Relaxed crystal structures

Ca3YSe4 (Cmmm), relaxed in r2SCAN+rVV10:
{"group": "Cmmm", "cell": {"a": 8.283, "b": 11.691, "c": 4.126}, "sites": [["Ca", "2a", 0, 0, 0], ["Ca", "4f", 0.25, 0.25, 0.5], ["Y", "2b", 0.5, 0, 0], ["Se", "4h", 0.2536, 0, 0.5], ["Se", "4i", 0, 0.2527, 0]]}

Y5Se5S2 (C2/m), relaxed in r2SCAN+rVV10:
{"group": "C2/m", "cell": {"a": 13.186, "b": 3.935, "c": 11.872, "beta": 105.42}, "sites": [["Y", "2a", 0, 0, 0], ["Y", "4i", 0.1103, 0, 0.4145], ["Y", "4i", 0.3098, 0, 0.1919], ["Se", "2d", 0, 0.5, 0.5], ["Se", "4i", 0.2561, 0, 0.6476], ["Se", "4i", 0.3389, 0, 0.9478], ["S", "4i", 0.0402, 0, 0.7882]]}

Y6IrSe5 (C2/m), relaxed in r2SCAN+rVV10:
{"group": "C2/m", "cell": {"a": 7.113, "b": 12.316, "c": 7.084, "beta": 109.76}, "sites": [["Y", "4i", 0.2333, 0, 0.7604], ["Y", "8j", 0.2326, 0.1562, 0.2337], ["Ir", "2a", 0, 0, 0], ["Se", "2d", 0, 0.5, 0.5], ["Se", "4g", 0, 0.3346, 0], ["Se", "4h", 0, 0.1764, 0.5]]}

Ca2Ho3Se6 (C2/m), relaxed in r2SCAN+rVV10:
{"group": "C2/m", "cell": {"a": 7.008, "b": 12.132, "c": 7.145, "beta": 109.03}, "sites": [["Ca", "4g", 0, 0.1671, 0], ["Ho", "2c", 0, 0, 0.5], ["Ho", "4h", 0, 0.3346, 0.5], ["Se", "4i", 0.253, 0, 0.2577], ["Se", "8j", 0.2464, 0.1667, 0.7404]]}

Y5Bi4Se (R-3m), relaxed in r2SCAN+rVV10:
{"group": "R-3m", "cell": {"a": 4.376, "c": 53.507}, "sites": [["Se", "3a", 0, 0, 0], ["Y", "6c", 0, 0, 0.3036], ["Bi", "6c", 0, 0, 0.3968], ["Y", "6c", 0, 0, 0.098], ["Bi", "6c", 0, 0, 0.2011], ["Y", "3b", 0, 0, 0.5]]}

Ca2YSe3 (P-3m1), relaxed in PBEsol:
{"group": "P-3m1", "cell": {"a": 4.076, "c": 10.111}, "sites": [["Ca", "2d", "1/3", "2/3", 0.3326], ["Y", "1a", 0, 0, 0], ["Se", "1b", 0, 0, 0.5], ["Se", "2d", "1/3", "2/3", 0.8369]]}
